Relaxed structures: amorphous Si69Al24Ca7 oxynitride with 50% N

A learned potential made each cell by melting and quenching, and DFT then relaxed it at 0 K.

A cell of the glass, with its volume free (Al10Ca3N30O29Si28), relaxed in r2SCAN+rVV10:
100
Lattice="10.6632 0 0 0 10.6632 0 0 0 10.6632" pbc="T T T"
N 2.775 1.803 0.018
N 10.097 8.374 0.018
Si 4.5 1.495 0.104
Si 0.697 9.574 0.172
N 7.39 4.406 0.264
O 2.227 8.919 0.529
O 4.87 5.105 0.567
Si 4.999 6.815 0.587
Al 3.006 5.235 0.884
O 8.187 10.353 0.975
O 6.529 6.942 1.137
Si 7.582 5.764 1.231
Si 9.283 9.136 1.341
O 9.693 3.585 1.395
N 3.694 6.902 1.604
Si 2.746 2.213 1.703
O 0.059 9.974 1.709
N 4.39 1.58 1.828
Si 2.489 7.975 1.945
O 2.796 3.921 2.045
O 5.685 9.439 2.016
Ca 9.988 1.404 2.207
Si 7.176 10.026 2.266
N 8.682 6.011 2.388
O 1.272 7.051 2.483
N 8.319 8.743 2.725
N 1.603 1.896 2.901
Al 9.631 4.548 2.876
O 2.952 9.108 2.984
N 6.986 0.937 3.09
Si 5.306 1.495 3.264
Al 4.638 9.287 3.424
Al 1.939 3.556 3.662
Si 8.559 7.281 3.657
O 5.323 3.054 3.825
N 0.556 4.765 3.939
Si 0.789 6.507 3.987
N 4.667 0.323 4.341
O 8.971 3.856 4.335
Ca 2.233 0.089 4.353
O 9.234 1.288 4.449
N 10.041 7.238 4.387
O 7.322 6.873 4.624
Si 7.636 1.134 4.693
N 5.252 8.531 4.93
O 3.102 3.945 4.96
Si 4.797 4.012 5.026
N 4.858 5.694 5.11
O 1.927 6.7 5.129
O 0.336 10.556 5.278
Si 10.203 4.096 5.357
Si 5.889 7.036 5.44
O 7.261 2.426 5.586
Si 5.491 10.086 5.634
N 7.197 10.488 5.672
Si 10.226 1.157 5.806
N 0.442 2.682 5.91
Al 3.115 5.668 5.91
Ca 0.212 8.504 6.065
N 2.448 9.406 6.331
O 5.176 3.399 6.506
O 9.81 4.947 6.693
O 8.861 8.73 6.864
Si 6.641 2.884 7.004
Si 8.204 10.223 7.067
N 9.345 0.824 7.243
N 6.123 7.179 7.152
N 4.866 10.503 7.179
O 1.985 4.463 7.309
Si 1.429 2.854 7.383
Si 3.153 10.518 7.362
N 3.432 6.499 7.623
Al 2.467 8.131 7.619
O 7.592 4.039 7.652
N 2.511 1.429 7.77
Al 7.592 7.966 7.906
Si 8.818 5.057 8.03
O 6.531 1.714 8.111
N 0.993 7.139 8.21
Si 5.025 6.608 8.295
N 7.259 9.788 8.426
Si 5.953 0.205 8.482
Si 2.035 5.746 8.542
N 8.579 6.62 8.642
N 0.568 2.588 8.804
O 5.527 5.12 8.845
O 2.932 9.495 8.759
Al 9.892 1.316 8.955
Al 10.17 7.241 9.248
Si 1.714 1.465 9.378
O 9.543 4.44 9.39
N 0.597 0.206 9.796
N 4.875 7.592 9.765
N 5.04 0.123 9.966
Al 4.064 9.226 10.03
N 2.104 5.258 10.078
O 8.814 2.002 10.188
O 5.338 2.764 10.176
Si 5.817 4.265 10.17
Si 8.925 3.547 10.588

A cell of the glass, with its volume free (Al10Ca3N30O31Si29), relaxed in r2SCAN+rVV10:
103
Lattice="10.5767 0 0 0 10.5767 0 0 0 10.5767" pbc="T T T"
Si 4.265 9.494 0.004
O 4.345 2.149 0.106
N 8.542 4.722 0.062
O 5.127 8.153 0.106
Si 8.197 3.069 0.279
O 0.261 5.839 0.378
Al 4.502 6.535 0.46
Si 3.245 3.256 0.554
Si 7.311 5.83 0.575
N 7.744 7.465 0.914
O 6.713 2.849 0.974
O 9.266 2.287 1.299
O 2.265 2.33 1.438
N 3.404 9.71 1.418
N 4.18 4.298 1.625
Si 5.868 3.821 2.041
N 6.694 5.266 2.045
Si 0.49 5.98 1.99
O 0.937 7.578 2.077
N 3.883 6.928 2.156
Si 7.214 8.395 2.326
Ca 4.204 1.078 2.355
N 8.223 9.675 2.42
Si 3.913 8.586 2.601
N 1.755 5.049 2.695
Si 9.379 2.371 2.921
Al 1.919 3.227 2.873
Si 3.418 5.489 2.854
O 9.787 5.539 2.94
N 5.602 9.103 2.913
O 0.761 10.176 2.888
Al 7.904 5.403 3.394
Si 1.052 8.607 3.355
N 5.72 2.994 3.543
O 7.566 7.277 3.523
N 0.426 2.62 3.564
N 8.482 3.549 3.729
N 9.366 0.998 3.898
O 3.131 2.566 3.929
N 2.693 8.707 3.946
Si 8.361 10.251 3.935
Si 0.462 0.818 3.962
Al 10.207 4.284 4.29
O 0.005 7.948 4.411
N 3.906 5.053 4.532
Si 5.696 9.925 4.462
O 4.215 0.131 4.579
Al 7.179 2.517 4.647
Si 4.402 3.366 4.553
N 6.957 0.544 4.71
O 7.103 5.434 5.042
Al 6.946 7.222 5.164
Si 2.823 9.934 5.163
N 1.34 0.293 5.332
N 5.726 8.555 5.499
N 8.812 9.496 5.451
Si 9.625 8.085 5.767
N 10.061 5.082 5.855
O 1.899 6.229 5.972
Si 3.337 5.553 6.1
N 4.645 2.877 6.168
O 8.33 7.102 6.272
Al 8.111 0.311 6.399
N 7.445 3.129 6.441
Al 8.261 5.13 6.459
O 1.607 2.426 6.743
Si 0.506 6.034 6.818
O 4.28 6.755 6.828
Si 4.668 8.38 6.764
N 3.343 9.456 6.757
Si 0.663 1.026 6.852
N 9.568 1.355 7.023
O 0.062 7.639 6.961
Si 3.16 2.721 7.158
Si 5.952 3.471 7.182
O 6.827 0.029 7.535
N 3.15 4.447 7.459
O 6.07 5.069 7.559
Al 8.728 2.804 7.788
O 8.947 4.567 8.146
Si 2.727 10.39 8.135
N 1.095 0.064 8.151
N 3.554 1.374 8.203
O 5.613 8.265 8.163
N 0.749 5.561 8.504
Al 5.12 6.219 8.54
O 5.818 2.681 8.619
Si 6.452 9.654 8.761
Si 2.386 5.11 8.895
Si 4.877 1.529 9.261
O 9.022 6.901 9.273
O 7.867 9.267 9.429
O 3.095 9.406 9.395
O 8.482 2.24 9.48
Si 9.757 5.441 9.485
N 3.463 6.271 9.511
Ca 9.884 0.366 9.643
N 5.419 10.568 9.78
O 2.361 3.835 9.929
O 5.977 5.838 10.138
Ca 1.435 7.888 10.171
Si 8.736 8.155 10.282
O 10.109 8.933 10.533

A cell of the glass, with its volume free (Al9Ca3N29O29Si28), relaxed in r2SCAN+rVV10:
98
Lattice="10.5127 0 0 0 10.5127 0 0 0 10.5127" pbc="T T T"
N 4.057 9.219 0.03
O 8.763 7.789 0.313
Al 6.815 3.687 0.494
O 10.338 5.813 0.539
Si 7.553 8.822 0.452
Si 10.412 4.149 0.59
Si 0.627 0.195 0.725
N 3.583 1.432 0.692
O 7.721 2.162 0.76
O 8.124 10.301 0.802
Si 0.538 7.497 0.864
O 0.25 9.195 1.008
Si 2.2 2.423 1.065
N 7.458 5.323 1.364
Si 6.053 6.535 1.429
O 5.338 3.296 1.485
Si 4.1 4.477 1.501
Al 3.453 8.434 1.539
N 2.073 7.387 1.678
N 6.591 8.219 1.752
N 1.077 1.363 1.898
Al 4.725 1.705 2.117
N 2.823 3.541 2.234
N 9.806 3.695 2.153
O 6.169 0.483 2.358
N 4.791 5.806 2.418
Al 7.659 1.56 2.511
O 10.366 7.163 2.519
Si 8.264 4.462 2.823
Si 5.89 9.369 2.817
Si 10.494 2.239 2.943
O 7.326 3.161 3.117
N 4.218 9.015 3.053
Si 1.379 7.104 3.237
N 9.241 1.124 3.291
O 4.498 1.71 3.83
Si 2.115 3.996 3.757
N 2.043 5.643 3.81
O 8.285 5.361 4.143
Al 3.883 5.827 4.078
N 0.937 2.856 4.319
N 6.252 9.002 4.423
Ca 9.402 7.276 4.507
N 1.26 8.064 4.614
O 3.623 3.998 4.709
Si 4.577 8.65 4.707
Si 9.307 0.516 4.863
O 8.738 9.506 4.996
Si 4.055 2.421 5.16
N 4.408 7.044 5.342
O 0.342 0.48 5.395
Si 7.321 8.952 5.69
O 4.098 9.76 5.788
O 8.461 1.44 5.864
Si 1.072 1.898 5.855
N 2.746 1.783 6.055
Si 1.429 7.899 6.234
Ca 6.96 5.215 6.32
N 7.754 7.446 6.304
O 5.004 2.466 6.522
O 6.739 9.942 6.855
Si 4.026 6.814 7.034
N 10.509 7.471 7.123
O 2.018 9.283 7.088
N 2.34 6.687 7.154
Si 3.639 9.59 7.33
N 0.352 2.147 7.433
Al 8.936 2.123 7.366
O 8.531 3.833 7.36
Si 3.704 1.971 7.495
O 4.894 5.571 7.615
Si 8.859 7.53 7.584
N 4.449 8.217 7.979
O 8.831 9.098 8.193
Ca 0.329 10.23 8.202
N 3.845 0.463 8.347
N 0.492 4.937 8.284
Si 1.011 6.552 8.271
Si 7.43 10.01 8.305
O 3.071 3.107 8.408
Si 9.335 4.755 8.423
Al 1.342 3.333 8.61
N 8.537 6.226 8.641
N 8.006 1.059 8.679
Al 5.03 5.183 9.343
O 6.301 4.033 9.435
N 6.626 9.164 9.541
Si 5.138 8.281 9.569
O 0.967 7.46 9.669
O 1.758 0.098 10.01
Si 3.427 0.203 10.048
O 9.108 4.047 9.975
Si 8.427 1.044 10.301
O 10.035 0.962 10.28
N 5.542 6.761 10.29
N 1.194 3.275 10.479
O 3.756 4.783 10.489
Al 8.588 6.095 10.506

A cell of the glass, with its volume free (Al10Ca3N30O29Si28), relaxed in r2SCAN+rVV10:
100
Lattice="10.5562 0 0 0 10.5562 0 0 0 10.5562" pbc="T T T"
O 2.817 4.111 0.083
N 4.999 2.181 0.247
Si 6.204 3.402 0.239
N 0.342 9.842 0.222
O 7.846 10.439 0.416
N 7.183 7.804 0.585
N 7.711 2.681 0.723
Si 8.921 4.008 0.826
O 10.405 3.283 0.91
Al 3.406 2.761 1.029
N 9.368 5.949 0.97
Si 4.153 8.997 0.999
O 5.888 4.765 1.156
N 1.873 1.485 1.257
Al 5.959 6.53 1.354
Si 8.013 1.164 1.456
O 1.716 6.527 1.467
N 4.377 7.392 1.49
Si 8.375 7.286 1.653
Si 10.379 9.8 1.825
Si 0.354 2.167 1.938
Si 0.158 6.461 1.903
N 9.671 0.89 2.051
N 3.935 10.264 2.123
N 9.858 8.11 2.162
Si 3.108 6.682 2.421
Si 2.431 0.35 2.503
O 8.545 4.212 2.525
O 6.932 0.895 2.651
N 4.228 2.582 2.653
Al 5.192 1.021 2.756
N 7.205 6.685 2.821
O 1.164 9.904 2.793
O 0.853 2.997 3.251
N 3.711 5.3 3.274
O 0.15 5.615 3.315
Si 4.728 3.924 3.477
Si 7.622 5.132 3.489
N 2.618 7.697 3.665
O 6.34 4.112 3.815
O 2.466 1.018 4.043
Si 0.344 4.171 4.279
Ca 0.418 7.568 4.571
O 5.374 8.558 4.579
N 5.054 0.949 4.657
O 8.663 8.85 4.69
Al 7.386 7.537 4.797
Si 3.794 7.86 4.8
N 8.135 5.838 4.945
Si 3.667 1.958 5.038
Si 3.199 5.087 4.97
N 4.068 3.598 5.1
Ca 7.438 2.309 5.216
N 9.618 3.557 5.183
N 1.556 4.849 5.325
Si 4.987 10.002 5.407
Al 1.962 0.024 5.489
O 3.382 9.383 5.54
N 3.919 6.463 5.82
N 0.457 9.7 5.884
Si 9.277 9.574 6.022
Si 8.783 4.758 6.069
N 2.763 1.381 6.399
O 8.334 0.3 6.534
O 7.044 7.869 6.502
O 5.572 10.124 6.847
Al 0.995 5.509 6.956
O 9.856 5.573 7.013
N 1.628 7.236 6.98
N 7.782 3.866 7.102
N 9.496 8.435 7.329
Si 0.669 8.621 7.317
Si 3.323 6.925 7.377
Al 6.997 10.507 7.676
Si 7.962 7.744 7.798
Si 2.743 1.765 8.019
Ca 10.014 3.011 8.043
O 4.138 8.165 7.951
O 3.448 3.193 8.252
O 1.241 4.538 8.416
O 3.457 5.776 8.523
N 1.533 9.415 8.544
Si 7.596 4.66 8.594
O 1.213 1.72 8.715
N 7.908 6.389 8.717
O 7.409 9.113 8.748
O 6.364 1.069 8.811
Al 3.409 9.379 8.87
N 3.471 0.64 9.131
Si 2.746 4.419 9.065
O 6.255 4.101 9.32
N 8.96 4.29 9.636
Al 9.517 6.067 9.623
O 0.349 7.199 9.687
Si 5.077 0.878 9.772
Al 1.501 0.575 10.036
Si 1.1 8.582 9.98
Si 6.929 9.241 10.365
N 5.253 9.708 10.366
O 2.777 8.785 10.54

A cell of the glass, with its volume free (Al10Ca3N30O31Si29), relaxed in r2SCAN+rVV10:
103
Lattice="10.6961 0 0 0 10.6961 0 0 0 10.6961" pbc="T T T"
N 7.205 6.176 0.027
Si 5.666 2.232 0.318
O 7.006 3.224 0.374
Si 1 1.408 0.595
O 6.559 8.401 0.626
O 0.624 2.984 0.701
O 2.082 9.216 0.681
N 8.007 10.527 0.904
Si 3.468 5.361 0.974
O 0.364 5.575 1.104
Si 9.673 9.842 1.052
N 5.106 4.745 1.164
O 2.577 1.247 1.259
N 10.552 0.615 1.502
Si 7.08 7.062 1.467
O 3.382 6.863 1.649
Al 6.348 9.855 1.612
O 5.14 1.836 1.799
Si 0.85 4.234 1.767
Al 2.899 10.19 1.797
O 4.523 9.363 1.933
Ca 8.607 2.083 1.994
Al 3.513 2.469 2.143
N 2.621 4.247 2.111
O 8.435 6.952 2.321
N 10.131 8.968 2.462
Si 4.35 7.775 2.6
N 5.833 6.885 2.679
Si 5.56 5.186 2.814
O 6.81 9.68 3.237
Al 0.119 10.589 3.222
N 0.2 3.88 3.308
Si 9.451 7.699 3.345
O 6.826 4.39 3.413
N 2.046 10.37 3.388
O 9.075 0.462 3.637
N 3.009 2.464 3.923
Si 2.921 4.17 3.93
O 4.397 4.874 3.904
O 3.69 8.013 4.053
Si 8.034 10.07 4.217
O 8.507 2.932 4.36
N 10.397 6.658 4.394
Si 2.377 1.02 4.503
Si 0.345 5.105 4.542
Al 10.203 2.673 4.615
N 8.695 8.558 4.74
Si 7.099 3.594 4.846
Al 2.649 9.213 4.758
N 0.555 1.081 4.886
O 6.165 2.259 5.002
N 2.021 5 5.127
N 3.411 0.079 5.491
O 7.271 10.66 5.491
O 10.299 4.131 5.701
Al 10.07 7.906 5.764
N 1.08 9.071 5.898
Ca 6.486 8.58 6.222
Si 0.451 0.016 6.319
Si 6.557 1.293 6.321
N 6.723 4.592 6.292
Si 2.441 5.264 6.837
O 8.01 1.848 6.889
O 4.167 8.847 7.047
Si 4.115 10.497 6.968
O 5.752 10.654 7.109
O 1.497 0.88 7.176
N 2.57 6.924 7.228
N 9.779 10.498 7.306
Si 5.471 3.955 7.42
Si 1.252 8.069 7.378
N 5.581 2.272 7.459
Al 10.286 4.132 7.454
N 3.785 4.403 7.526
N 10.305 7.68 7.601
O 1.103 4.922 7.74
Si 7.432 5.408 7.728
Si 9.182 1.323 7.847
O 7.158 7.044 7.847
O 10.245 2.5 7.944
O 8.967 5.073 8.039
Si 3.544 7.923 8.289
N 3.635 0.531 8.43
Al 9.453 9.073 8.532
Si 2.092 1.247 8.601
Si 4.981 1.484 8.818
N 6.264 4.681 8.8
N 2.02 8.702 8.797
O 2.127 2.815 8.923
O 7.641 9.28 9.075
Si 3.307 3.909 9.194
O 4.806 7.672 9.236
O 8.606 1.049 9.336
Al 6.581 7.621 9.545
N 1.189 0.572 9.835
Ca 0.676 6.239 9.785
N 4.496 2.792 9.897
Si 7.544 0.032 9.984
N 5.998 0.771 10.079
N 2.871 5.213 10.135
Si 1.225 9.551 10.073
N 10.245 9.12 10.236
Si 6.372 4.736 10.526

A cell of the glass, with its volume free (Al10Ca2N30O30Si29), relaxed in r2SCAN+rVV10:
101
Lattice="10.7756 0 0 0 10.7756 0 0 0 10.7756" pbc="T T T"
O 3.754 3.507 0.162
Al 1.118 0.27 0.327
N 6.048 5.694 0.292
O 0.162 8.107 0.253
Al 4.512 6.802 0.444
N 9.888 10.628 0.446
O 0.296 5.576 0.714
N 5.346 10.616 0.717
Si 2.5 2.705 0.867
Si 8.088 3.05 0.925
Al 2.052 5.789 0.912
Si 3.682 10.726 1.088
N 7.677 1.478 1.315
N 9.742 3.095 1.417
Si 10.478 9.222 1.373
Al 9.454 1.219 1.837
N 3.293 1.494 1.761
N 1.893 4.029 1.822
Si 0.114 4.327 1.764
Si 6.526 0.387 1.852
Al 6.816 5.754 1.907
O 7.205 7.4 1.921
N 3.504 6.409 2.027
O 7.3 4.022 2.14
N 0.908 10.187 2.051
O 9.529 8.536 2.472
O 3.424 9.832 2.478
O 7.353 9.929 2.501
Si 7.955 8.485 2.848
O 5.637 0.952 3.119
N 4.691 3.471 3.144
Al 3.231 4.632 3.073
Si 4.224 1.807 3.185
O 10.657 5.067 3.239
Si 1.963 9.683 3.292
Si 6.265 3.837 3.481
O 9.313 1.189 3.61
O 6.292 5.497 3.647
Si 3.317 7.145 3.624
O 1.991 8.077 3.586
O 4.668 7.899 4.2
O 1.554 3.426 4.379
N 7.689 7.928 4.408
N 3.073 5.734 4.535
N 3.505 1.444 4.615
O 7.181 2.958 4.574
Al 6.104 7.007 4.616
Si 8.837 2.193 4.73
Si 0.244 4.397 4.677
O 1.609 10.26 4.778
O 9.736 3.481 4.973
Si 2.504 2.508 5.388
Si 8.672 7.88 5.761
Ca 4.706 10.752 5.829
N 0.705 5.352 6.02
Si 2.517 5.276 6.079
N 10.384 8.091 6.185
Si 1.444 0.023 6.341
O 1.488 1.662 6.298
N 8.379 1.682 6.289
O 6.067 6.441 6.264
Si 6.95 2.62 6.432
N 3.229 3.696 6.397
N 8.739 6.282 6.471
O 8.214 9.172 6.712
N 5.506 1.989 6.804
N 10.556 0.023 6.906
Si 10.442 6.485 6.871
O 7.245 4.088 7.026
Si 7.296 5.713 7.116
Si 9.81 9.328 7.245
O 2.783 6.365 7.29
N 2.699 10.195 7.327
Si 9.606 1.354 7.479
Si 4.283 2.894 7.57
O 10.421 2.62 8.02
Ca 4.711 7.228 8.009
O 3.468 1.724 8.499
N 0.046 6.616 8.574
N 4.8 4.135 8.652
Al 1.751 6.008 8.744
N 6.868 6.077 8.68
Si 3.357 0.064 8.76
O 8.793 0.844 8.8
O 4.944 10.209 8.779
N 1.938 4.233 8.942
N 9.734 9.106 8.933
Al 0.932 2.828 9.116
Si 3.447 4.423 9.632
Al 6.335 4.509 9.588
Si 10.021 7.615 9.722
Si 8.925 10.358 9.784
N 3.12 6.144 10.126
Si 6.946 6.937 10.129
Si 5.803 9.733 10.115
O 7.405 9.913 10.062
N 5.59 8.043 10.228
O 7.623 3.573 10.268
O 8.55 7.195 10.384
N 2.772 10.439 10.4
N 1.261 2.025 10.695
